Relaxed structures from a DFT study of these cases:
- an O vacancy with 2 N in place of 2 O beside it near the interface of amorphous Al2O3 on amorphous InGaZnO4
- an O vacancy near the interface of amorphous Al2O3 on amorphous InGaZnO4

They can include metastable forms and reference structures, such as a clean host or a free molecule. Learned potentials proposed many of the starting structures, and made any amorphous part.

A periodic cell (Al52Ga20In20N2O155Zn20, charge +2), relaxed in r2SCAN:
269
Lattice="11 0 0 0 11 0 0 0 25.6374" pbc="T T T"
O 0.282 9.924 0.237
Ga 8.293 3.771 0.291
O 7.567 9.486 0.253
In 2.573 3.959 0.504
Zn 6.92 0.258 0.702
Zn 3.538 0.588 0.697
O 5.736 7.173 0.715
Ga 5.663 5.272 1.135
O 8.956 5.343 1.11
In 3.577 7.525 1.069
O 1.398 7.732 1.136
In 9.419 9.107 1.053
O 5.841 3.235 1.207
In 10.96 6.155 1.177
O 3.815 5.412 1.298
O 9.112 2.713 1.6
Zn 0.027 2.897 1.641
O 3.338 9.854 1.6
O 0.4 0.974 1.741
O 3.095 2.237 1.696
Zn 1.466 9.645 1.846
O 0.936 4.485 2.203
O 5.835 0.34 2.391
O 9.698 7.564 2.524
O 8.802 10.624 2.472
Ga 5.822 2.174 2.647
O 6.36 5.505 2.933
Zn 8.455 5.87 2.954
Ga 10.38 0.306 3.1
O 4.264 7.733 3.074
Ga 2.888 2.079 3.498
Zn 8.88 2.887 3.493
O 0.407 9.738 3.521
In 4.256 9.92 3.489
O 1.073 6.724 3.746
O 7.21 2.118 3.873
O 4.645 2.719 4
Ga 1.331 4.885 4
Ga 10.753 7.986 3.998
In 7.365 10.929 4.115
O 2.923 0.406 4.206
O 9.429 4.557 4.193
In 6.033 7.366 4.179
Zn 5.096 4.706 4.262
Zn 2.899 7.114 4.294
O 1.646 3.033 4.42
O 10.124 1.465 4.518
O 6.007 9.407 4.454
O 3.221 5.193 4.65
O 7.956 6.925 4.805
Zn 1.604 10.238 5.04
O 2.927 8.855 5.117
O 8.737 10.038 5.472
Ga 5.727 2.42 5.654
Zn 0.07 2.963 5.665
O 10.621 8.1 5.813
O 6.53 0.829 5.945
N 6.309 4.218 5.904
O 0.792 4.908 5.935
In 8.286 5.01 5.867
O 5.043 6.905 6.039
In 2.71 4.049 6.436
In 9.749 0.511 6.481
In 8.585 8.184 6.521
O 4.073 2.345 6.659
Zn 0.121 6.474 6.82
O 0.805 10.739 6.751
In 3.844 8.318 6.911
O 9.605 2.631 7.036
Zn 2.673 0.925 7.142
O 1.399 2.529 7.219
Zn 5.51 5.453 7.248
O 4.097 10.383 7.345
N 9.188 6.189 7.391
O 1.714 7.638 7.606
In 6.313 10.751 7.65
O 6.989 8.757 7.771
Ga 0.792 9.252 7.883
O 8.414 0.318 8.146
O 3.944 4.566 8.101
O 6.087 1.968 8.62
In 8.097 2.4 8.553
Ga 4.361 2.71 8.568
O 10.129 9.047 8.69
In 0.137 3.105 8.813
O 4.252 8.244 9.033
O 3.309 1.162 9.13
Zn 8.388 5.589 9.06
O 6.177 5.883 9.101
O 1.951 9.743 9.335
Ga 3.852 10.168 9.257
Zn 2.248 7.52 9.531
O 10.873 1.172 9.566
O 9.206 3.852 9.577
In 6.348 8.09 9.644
O 5.682 10.396 9.769
O 1.609 3.907 10.022
In 9.367 10.858 10.001
Zn 1.598 0.533 10.054
Ga 4.744 5.242 10.198
Ga 10.002 7.902 10.191
O 8.293 7.131 10.302
O 4.507 3.389 10.378
O 0.491 6.894 10.376
Zn 6.07 1.241 10.535
O 8.043 1.433 10.587
O 3.265 6.364 10.677
Ga 2.841 3.007 11.178
O 9.796 9.36 11.358
In 1.172 5.333 11.622
O 2.126 1.404 11.659
In 9.111 2.746 11.806
O 3.412 9.338 11.765
O 5.488 5.899 11.875
Ga 4.255 7.49 11.897
O 5.928 8.463 11.929
Zn 7.557 6.291 12.023
O 5.197 1.2 12.218
O 10.851 3.711 12.253
O 8.131 4.532 12.401
Zn 5.011 10.302 12.397
O 2.819 4.251 12.516
O 10.113 1.03 12.778
Ga 0.941 1.22 13.037
Ga 9.822 8.946 13.162
O 8.326 7.745 13.253
Ga 2.317 9.086 13.277
Zn 4.37 4.925 13.367
O 3.314 7.317 13.444
O 0.573 8.26 13.41
O 0.554 5.611 13.638
Ga 5.918 2.029 13.653
O 7.785 2.171 13.715
Ga 6.71 8.438 13.774
O 5.876 3.844 13.949
O 1.573 10.724 13.873
O 6.258 10.189 14.047
Al 0.048 3.99 14.081
Al 7.747 4.055 14.066
O 0.999 2.51 14.296
Al 0.651 6.982 14.656
O 9.514 9.924 14.661
In 9.309 1.049 14.805
O 9.42 3.774 14.844
O 7.475 5.579 15.027
O 3.163 9.218 15.046
O 5.749 7.604 15.21
O 5.323 1.455 15.343
O 4.151 5.684 15.305
Al 3.684 7.499 15.287
O 10.234 7.235 15.648
Al 1.998 10.423 15.618
O 2.012 6.772 15.702
Al 6.183 10.931 15.656
O 3.082 3.398 15.811
Al 5.839 5.696 15.824
O 0.67 4.263 16.038
Al 8.658 6.491 16.042
Al 1.421 2.513 16.055
Al 2.47 5.047 16.058
O 7.816 0.328 16.213
Al 9.862 8.971 16.154
O 2.267 0.992 16.282
O 0.533 9.646 16.347
Al 4.605 2.758 16.394
O 8.195 8.235 16.362
O 10.549 1.87 16.457
Al 9.819 3.565 16.668
O 5.766 4.092 16.741
O 5.549 9.748 16.784
Al 6.527 8.216 16.933
O 8.086 2.808 17.247
O 8.938 5.144 17.19
O 3.977 7.661 17.277
O 6.65 6.383 17.367
Al 7.285 4.323 17.621
O 2.768 10.165 17.68
Al 7.899 1.151 17.777
O 2.517 5.214 17.833
O 4.315 1.936 17.912
Al 4.22 9.303 17.851
O 1.553 2.575 18.04
Al 2.658 1.055 18.125
Al 1.033 9.589 18.055
Al 2.751 6.875 18.32
O 10.336 3.512 18.49
O 10.176 9.092 18.467
O 6.492 0.532 18.65
Al 10.901 1.78 18.63
Al 1.176 4.291 18.638
O 1.382 7.947 18.552
O 9.336 0.803 18.738
O 6.752 8.498 18.715
O 0.888 0.197 18.817
O 0.132 5.739 18.912
Al 7.208 6.783 19.148
Al 9.457 5.035 19.214
Al 10.704 7.441 19.235
O 7.477 4.748 19.331
O 8.958 6.837 19.323
Al 5.127 1.524 19.466
O 4.564 9.348 19.637
Al 9.486 10.286 19.629
Al 6.393 9.972 19.795
O 3.348 0.902 19.876
O 3.469 6.737 19.933
O 1.892 4.234 20.338
O 0.456 1.911 20.437
O 5.957 6.393 20.356
O 5.986 2.815 20.459
O 8.009 10.169 20.51
Al 0.991 0.193 20.705
Al 4.851 7.77 20.743
Al 6.154 4.631 20.801
O 2.099 9.763 20.85
O 5.574 0.362 20.881
O 9.762 4.704 20.947
Al 3.783 10.5 20.944
Al 2.959 5.472 21.044
O 0.122 7.478 20.977
O 10.473 10.325 21.051
Al 1.306 2.99 21.477
O 6.202 8.787 21.468
O 4.378 4.588 21.659
Al 6.59 1.667 21.828
Al 0.045 5.765 21.817
Al 1.69 8.194 21.778
O 3.62 8.208 22.019
O 1.808 6.29 22.119
Al 7.594 9.623 22.144
O 8.26 2.343 22.256
O 7.183 4.862 22.315
Al 8.856 4.183 22.396
O 1.002 0.467 22.523
O 2.699 2.451 22.501
O 0.452 3.987 22.634
O 3.878 10.925 22.767
Al 4.142 3.372 22.934
Al 10.611 10.241 22.859
O 6.991 0.109 23.021
O 9.066 9.08 22.99
O 5.612 2.405 23.142
O 9.786 5.954 23.084
Al 2.473 0.848 23.307
O 0.77 8.856 23.267
Al 4.158 7.915 23.65
Al 6.584 5.755 23.737
O 5.027 6.438 23.664
Al 9.278 7.469 23.774
Al 5.354 10.829 23.767
Al 8.691 1.71 23.876
O 10.002 0.534 24.179
O 9.314 3.551 24.203
O 7.586 7.162 24.219
Al 0.102 3.94 24.331
O 5.37 9.12 24.278
O 4.055 3.47 24.703
O 2.829 8.063 24.765
O 2.15 0.55 24.972
Al 5.715 2.654 25.042
Al 1.046 8.404 25.015
O 6.689 4.593 25.113
O 7.509 1.961 25.203
O 0.986 5.157 25.223
O 10.272 7.671 25.234
Al 6.565 8.213 25.236
O 5.199 0.818 25.252
O 0.588 2.584 25.347
Al 0.441 0.75 25.499

A periodic cell (Al52Ga20In20N2O155Zn20, charge +3, net moment 1 μB), relaxed in r2SCAN:
269
Lattice="11 0 0 0 11 0 0 0 25.6374" pbc="T T T"
Ga 8.329 3.716 0.292
O 7.545 9.481 0.252
O 0.295 9.903 0.273
In 2.559 3.892 0.476
Zn 6.956 0.271 0.698
Zn 3.562 0.532 0.709
O 5.712 7.176 0.703
Ga 5.792 5.292 1.009
In 9.396 9.096 1.037
O 8.966 5.307 1.093
In 3.582 7.506 1.086
O 5.901 3.232 1.173
In 10.943 6.132 1.17
O 1.399 7.694 1.17
O 3.899 5.289 1.414
O 9.098 2.628 1.607
Zn 0.001 2.886 1.643
O 3.151 2.212 1.705
O 3.344 9.818 1.664
O 0.445 0.964 1.766
Zn 1.455 9.608 1.88
O 0.932 4.468 2.204
O 5.856 0.373 2.42
O 8.788 10.645 2.438
Ga 5.832 2.215 2.637
O 9.553 7.576 2.558
O 6.35 5.469 2.892
Zn 8.438 5.809 2.924
Ga 10.365 0.306 3.082
O 4.194 7.606 3.11
Zn 4.386 4.795 3.286
Ga 2.884 2.042 3.497
Zn 8.884 2.881 3.486
In 4.277 9.835 3.542
O 0.37 9.722 3.559
O 0.897 6.722 3.765
O 7.159 2.222 3.942
O 4.624 2.876 3.94
Ga 1.114 4.869 4.032
Ga 10.614 8.005 4.018
In 7.312 10.911 4.05
O 9.539 4.567 4.131
In 5.969 7.164 4.231
O 2.993 0.399 4.258
Zn 2.703 7.158 4.269
O 1.643 3.005 4.41
O 6.081 9.239 4.359
O 10.124 1.469 4.509
O 3.04 5.24 4.573
O 7.872 6.742 5.041
Zn 1.613 10.257 5.034
O 2.922 8.851 5.129
O 8.73 10.084 5.369
Ga 5.772 2.469 5.533
Zn 0.18 2.832 5.704
O 6.361 0.754 5.823
O 10.436 8.003 5.849
In 8.594 4.854 5.944
O 0.758 4.871 5.973
O 4.991 6.801 6.088
N 6.641 4.019 6.341
In 9.738 0.519 6.44
In 2.747 4.078 6.368
In 8.434 8.287 6.394
O 4.123 2.398 6.589
O 0.75 10.722 6.718
Zn 0.199 6.494 6.884
In 3.83 8.269 6.922
O 9.617 2.692 7.007
Zn 2.768 0.95 7.082
O 1.462 2.522 7.246
Zn 5.576 5.401 7.264
O 4.069 10.363 7.32
N 9.398 5.934 7.6
O 1.699 7.683 7.608
In 6.271 10.792 7.609
O 6.975 8.768 7.756
Ga 0.778 9.297 7.915
O 8.392 0.339 8.066
O 3.934 4.582 8.069
In 8.088 2.41 8.525
Ga 4.362 2.751 8.53
O 6.077 1.966 8.59
O 10.114 9.06 8.707
In 0.147 3.14 8.814
O 4.248 8.259 9.034
O 3.337 1.179 9.101
O 6.192 5.9 9.133
Zn 8.288 5.571 9.18
Ga 3.846 10.181 9.237
O 1.947 9.778 9.342
O 10.855 1.186 9.512
O 9.177 3.826 9.601
Zn 2.257 7.579 9.559
In 6.343 8.135 9.67
O 5.687 10.399 9.72
In 9.368 10.841 9.939
Zn 1.599 0.595 10.01
O 1.55 3.921 10.11
Ga 4.76 5.263 10.23
Ga 10.003 7.914 10.22
O 8.281 7.176 10.328
O 4.505 3.411 10.357
O 0.514 6.94 10.4
Zn 6.036 1.227 10.511
O 8.017 1.381 10.541
O 3.273 6.386 10.689
Ga 2.858 3.026 11.194
O 9.805 9.393 11.362
O 2.114 1.426 11.639
In 1.293 5.436 11.655
In 9.023 2.664 11.818
O 3.411 9.348 11.777
O 5.513 5.925 11.886
Ga 4.275 7.513 11.915
O 5.931 8.501 11.933
Zn 7.562 6.324 12.069
O 5.192 1.217 12.207
O 10.722 3.785 12.294
O 8.243 4.567 12.41
Zn 4.985 10.323 12.445
O 2.838 4.26 12.537
O 10.143 1.065 12.766
Ga 0.974 1.198 13.052
Ga 9.828 8.969 13.166
O 8.328 7.779 13.257
Ga 2.314 9.081 13.288
Zn 4.383 4.943 13.397
O 3.307 7.302 13.436
O 0.572 8.264 13.41
Ga 5.92 2.044 13.645
O 0.502 5.63 13.61
O 7.799 2.174 13.674
Ga 6.72 8.47 13.796
O 5.919 3.862 13.899
O 1.588 10.721 13.893
Al 7.768 4.081 14.07
O 6.253 10.219 14.053
O 1.011 2.55 14.245
Al 0.046 4.031 14.182
Al 0.633 6.991 14.665
O 9.533 9.944 14.667
In 9.318 1.056 14.815
O 9.405 3.766 14.872
O 7.487 5.611 15.01
O 3.18 9.217 15.034
O 5.75 7.623 15.208
O 5.334 1.482 15.335
O 4.171 5.694 15.31
Al 3.691 7.503 15.292
Al 2.027 10.418 15.648
O 2.015 6.766 15.674
O 10.225 7.24 15.664
Al 6.179 10.952 15.669
O 3.093 3.408 15.8
Al 5.859 5.72 15.829
Al 1.43 2.523 16.04
O 0.686 4.281 15.995
Al 2.49 5.056 16.061
Al 8.643 6.509 16.081
O 7.817 0.341 16.211
Al 9.871 8.983 16.175
O 2.278 1.008 16.266
O 0.549 9.644 16.346
O 10.562 1.881 16.42
Al 4.611 2.772 16.401
O 8.194 8.267 16.356
Al 9.784 3.539 16.699
O 5.782 4.105 16.727
O 5.543 9.761 16.787
Al 6.534 8.241 16.943
O 8.928 5.129 17.19
O 8.082 2.795 17.261
O 3.976 7.662 17.276
O 6.678 6.404 17.354
Al 7.285 4.314 17.636
O 2.773 10.172 17.647
Al 7.905 1.139 17.792
O 2.528 5.216 17.829
O 4.324 1.945 17.913
Al 4.221 9.303 17.859
O 1.553 2.587 18.029
Al 2.663 1.066 18.123
Al 1.037 9.588 18.059
Al 2.759 6.874 18.338
O 10.336 3.502 18.492
O 10.186 9.095 18.457
O 1.399 7.955 18.559
O 6.494 0.526 18.653
O 9.355 0.798 18.734
Al 10.919 1.784 18.663
Al 1.185 4.304 18.652
O 6.752 8.505 18.719
O 0.908 0.201 18.818
O 0.138 5.741 18.876
Al 9.475 5.049 19.211
Al 7.221 6.792 19.157
O 7.476 4.751 19.334
O 8.964 6.842 19.307
Al 10.721 7.434 19.253
Al 5.133 1.521 19.471
O 4.564 9.346 19.641
Al 9.498 10.28 19.633
Al 6.396 9.97 19.807
O 3.36 0.896 19.87
O 3.477 6.733 19.945
O 1.908 4.233 20.344
O 0.478 1.909 20.447
O 5.968 6.397 20.361
O 5.999 2.809 20.459
O 8.018 10.168 20.509
Al 1.003 0.189 20.716
Al 4.856 7.767 20.75
Al 6.167 4.628 20.793
O 5.582 0.359 20.887
O 9.787 4.714 20.939
O 2.104 9.758 20.858
Al 3.784 10.494 20.948
O 0.124 7.484 20.986
Al 2.967 5.475 21.069
O 10.479 10.338 21.057
Al 1.321 2.995 21.484
O 6.211 8.788 21.473
O 4.398 4.586 21.662
Al 6.607 1.663 21.824
Al 0.065 5.791 21.81
Al 1.683 8.167 21.772
O 3.625 8.205 22.026
Al 7.612 9.616 22.142
O 1.829 6.273 22.159
O 8.281 2.334 22.253
O 7.214 4.853 22.297
Al 8.896 4.178 22.385
O 1.013 0.461 22.537
O 2.708 2.454 22.522
O 0.444 3.966 22.637
O 3.886 10.927 22.77
Al 4.157 3.374 22.932
Al 10.63 10.227 22.861
O 7.008 0.1 23.026
O 9.082 9.077 22.998
O 5.621 2.393 23.144
O 9.807 5.935 23.102
Al 2.484 0.843 23.317
O 0.786 8.847 23.288
Al 6.612 5.763 23.693
O 5.047 6.43 23.686
Al 4.152 7.893 23.651
Al 9.297 7.46 23.77
Al 5.365 10.818 23.758
Al 8.716 1.692 23.865
O 10.025 0.52 24.204
O 9.34 3.521 24.215
O 7.598 7.169 24.212
Al 0.118 3.935 24.331
O 5.352 9.115 24.277
O 4.082 3.482 24.711
O 2.838 8.024 24.8
O 2.172 0.532 24.989
Al 5.729 2.62 25.023
Al 1.051 8.386 25.026
O 6.736 4.606 25.08
O 7.52 1.945 25.183
O 1.018 5.145 25.232
Al 6.554 8.211 25.212
O 5.211 0.798 25.26
O 10.278 7.658 25.25
O 0.63 2.583 25.365
Al 0.462 0.734 25.513

A periodic cell (Al52Ga20In20N2O155Zn20, charge +3, net moment 1 μB), relaxed in r2SCAN:
269
Lattice="11 0 0 0 11 0 0 0 25.6374" pbc="T T T"
O 7.577 9.5 0.245
Ga 8.345 3.715 0.307
O 0.319 9.914 0.271
In 2.571 3.909 0.518
O 5.722 7.175 0.696
Zn 6.998 0.284 0.767
Zn 3.585 0.551 0.751
Ga 5.809 5.291 1.035
O 8.996 5.32 1.049
In 3.599 7.517 1.11
In 9.421 9.114 1.061
O 5.926 3.241 1.196
In 10.973 6.142 1.196
O 1.423 7.712 1.169
O 3.92 5.301 1.437
O 9.116 2.647 1.624
O 3.167 2.225 1.726
Zn 0.022 2.884 1.674
O 3.372 9.814 1.667
O 0.446 0.961 1.768
Zn 1.48 9.631 1.898
O 0.968 4.471 2.192
O 5.879 0.406 2.439
O 8.787 10.662 2.432
O 9.583 7.575 2.541
Ga 5.88 2.246 2.686
O 6.387 5.49 2.897
Zn 8.455 5.821 2.89
Ga 10.368 0.306 3.1
O 4.222 7.603 3.124
Zn 4.421 4.822 3.324
Ga 2.939 2.066 3.532
Zn 8.936 2.902 3.527
O 0.381 9.72 3.552
In 4.298 9.845 3.563
O 0.919 6.719 3.72
O 7.21 2.239 3.976
O 4.668 2.91 3.973
Ga 1.151 4.872 4.04
Ga 10.631 7.993 4.023
O 9.55 4.628 4.108
In 7.327 10.938 4.102
O 3.005 0.4 4.245
Zn 2.715 7.161 4.273
In 5.995 7.184 4.27
O 6.105 9.254 4.343
O 1.646 3.011 4.378
O 10.144 1.483 4.498
O 3.061 5.249 4.594
O 7.911 6.837 5.041
Zn 1.633 10.256 5.036
O 2.946 8.849 5.129
O 8.783 10.115 5.376
Ga 5.847 2.527 5.607
Zn 0.244 2.846 5.715
O 6.298 0.748 5.817
O 10.479 8.003 5.844
In 8.53 4.938 5.894
O 0.802 4.889 5.968
O 5.029 6.748 6.112
In 2.777 4.119 6.432
In 9.776 0.553 6.469
In 8.501 8.341 6.452
O 4.15 2.441 6.617
N 6.842 3.857 6.607
O 0.775 10.726 6.709
Zn 0.19 6.471 6.904
In 3.845 8.227 6.926
O 9.756 2.68 7.005
Zn 2.783 0.953 7.096
O 1.524 2.538 7.262
Zn 5.669 5.322 7.274
O 4.058 10.334 7.329
N 9.398 5.93 7.604
O 1.697 7.665 7.585
In 6.241 10.817 7.639
O 6.989 8.806 7.758
Ga 0.767 9.279 7.878
O 8.331 0.484 8.014
O 3.98 4.597 8.138
In 7.864 2.633 8.155
Ga 4.342 2.702 8.577
O 10.052 9.049 8.594
O 5.99 1.836 8.687
In 0.072 3.063 8.79
O 4.222 8.211 9.03
O 3.295 1.123 9.115
Zn 8.278 5.532 9.182
O 6.184 5.914 9.153
Ga 3.821 10.142 9.245
O 1.913 9.719 9.34
O 10.863 1.106 9.469
O 9.041 3.716 9.564
Zn 2.209 7.583 9.552
In 6.321 8.117 9.643
O 5.653 10.312 9.768
In 9.273 10.884 9.858
Zn 1.577 0.535 10.029
O 1.471 3.874 10.098
Ga 4.676 5.257 10.14
Ga 9.96 7.922 10.135
O 8.255 7.171 10.304
O 4.443 3.404 10.38
O 0.453 6.929 10.354
Zn 6.046 1.165 10.547
O 7.961 1.243 10.68
O 3.197 6.371 10.686
Ga 2.801 3.011 11.191
O 9.797 9.406 11.268
O 2.089 1.399 11.645
In 1.232 5.415 11.6
In 8.958 2.679 11.716
O 5.445 5.903 11.849
O 3.386 9.339 11.759
Ga 4.234 7.486 11.899
Zn 7.496 6.32 12.02
O 5.895 8.467 11.968
O 5.138 1.205 12.225
O 10.644 3.792 12.27
O 8.202 4.577 12.4
Zn 4.985 10.305 12.408
O 2.768 4.245 12.537
O 10.121 1.117 12.767
Ga 0.942 1.203 13.044
Ga 9.798 8.964 13.053
O 8.31 7.766 13.231
Zn 4.35 4.917 13.34
Ga 2.297 9.096 13.268
O 3.278 7.319 13.44
O 0.55 8.272 13.371
Ga 5.892 2.045 13.634
O 0.502 5.613 13.586
O 7.763 2.195 13.679
Ga 6.699 8.463 13.771
O 5.88 3.867 13.917
O 1.544 10.72 13.895
Al 0.016 4.021 14.141
Al 7.744 4.072 14.054
O 6.245 10.21 14.059
O 0.987 2.549 14.252
O 9.499 9.96 14.55
Al 0.64 6.987 14.604
In 9.296 1.089 14.771
O 9.389 3.776 14.873
O 7.473 5.593 15.025
O 3.135 9.218 15.048
O 5.751 7.619 15.22
O 5.333 1.484 15.344
O 4.143 5.696 15.303
Al 3.665 7.504 15.274
O 10.218 7.239 15.589
Al 1.974 10.417 15.637
O 1.986 6.77 15.675
Al 6.185 10.956 15.659
O 3.074 3.404 15.812
Al 5.835 5.721 15.815
Al 1.411 2.521 16.032
O 0.66 4.279 16.005
Al 2.467 5.055 16.043
Al 8.653 6.503 16.04
Al 9.842 8.986 15.994
O 7.831 0.348 16.205
O 2.246 0.997 16.275
O 10.547 1.887 16.446
Al 4.608 2.779 16.389
O 8.211 8.265 16.354
O 0.471 9.663 16.361
Al 9.797 3.565 16.687
O 5.764 4.119 16.743
O 5.551 9.771 16.798
Al 6.539 8.242 16.933
O 8.954 5.169 17.205
O 8.087 2.829 17.268
O 3.969 7.674 17.265
O 6.678 6.402 17.368
Al 7.286 4.354 17.618
O 2.738 10.161 17.668
Al 7.918 1.161 17.778
O 2.489 5.226 17.823
Al 4.207 9.318 17.843
O 4.317 1.941 17.9
O 1.549 2.583 18.037
Al 2.654 1.065 18.114
Al 0.988 9.592 18.071
Al 2.753 6.885 18.299
O 10.346 3.526 18.5
O 1.374 7.938 18.544
Al 10.913 1.79 18.646
O 10.212 9.1 18.603
O 6.51 0.548 18.656
Al 1.183 4.287 18.656
O 6.778 8.514 18.72
O 0.897 0.207 18.841
O 9.348 0.82 18.759
O 0.153 5.728 19.04
Al 7.227 6.801 19.156
Al 10.708 7.439 19.22
O 7.486 4.757 19.338
Al 9.457 5.022 19.257
O 8.978 6.832 19.384
Al 5.138 1.543 19.451
O 4.571 9.363 19.637
Al 9.499 10.317 19.68
Al 6.41 9.985 19.793
O 3.356 0.925 19.869
O 3.49 6.751 19.905
O 1.942 4.199 20.332
O 5.968 6.404 20.359
O 0.469 1.923 20.462
O 5.981 2.825 20.466
O 8.014 10.192 20.54
Al 1.01 0.209 20.727
Al 4.862 7.782 20.739
Al 6.158 4.639 20.791
O 5.578 0.374 20.879
O 2.138 9.789 20.877
Al 3.819 10.548 20.941
O 9.748 4.635 20.991
Al 2.983 5.47 20.981
O 0.151 7.501 21.024
O 10.498 10.332 21.099
Al 1.366 2.976 21.492
O 6.204 8.796 21.477
O 4.374 4.608 21.666
Al 6.577 1.659 21.832
Al 1.76 8.278 21.837
Al 0.01 5.668 21.855
O 1.74 6.342 21.984
O 3.627 8.156 22.048
Al 7.605 9.615 22.161
O 8.252 2.301 22.255
O 7.182 4.848 22.308
Al 8.808 4.099 22.402
O 2.744 2.445 22.529
O 1.035 0.483 22.551
O 0.556 4.02 22.652
O 3.906 10.916 22.779
Al 10.637 10.255 22.9
O 7 0.099 23.04
Al 4.167 3.398 22.958
O 9.092 9.071 22.998
O 9.807 5.959 23.115
O 5.624 2.409 23.158
Al 2.511 0.845 23.34
O 0.814 8.875 23.301
Al 6.613 5.764 23.72
O 5.04 6.4 23.683
Al 4.186 7.881 23.678
Al 9.295 7.468 23.805
Al 5.372 10.815 23.798
Al 8.701 1.664 23.874
O 10.027 0.515 24.205
O 9.355 3.507 24.168
O 7.594 7.177 24.22
Al 0.132 3.936 24.341
O 5.371 9.106 24.291
O 4.088 3.496 24.733
O 2.847 8.006 24.791
O 2.197 0.541 25.009
Al 5.736 2.625 25.053
O 6.752 4.602 25.089
Al 1.068 8.396 25.053
O 7.535 1.952 25.197
O 1.032 5.156 25.226
Al 6.579 8.226 25.243
O 5.225 0.806 25.279
O 10.299 7.676 25.256
O 0.627 2.582 25.365
Al 0.486 0.743 25.538
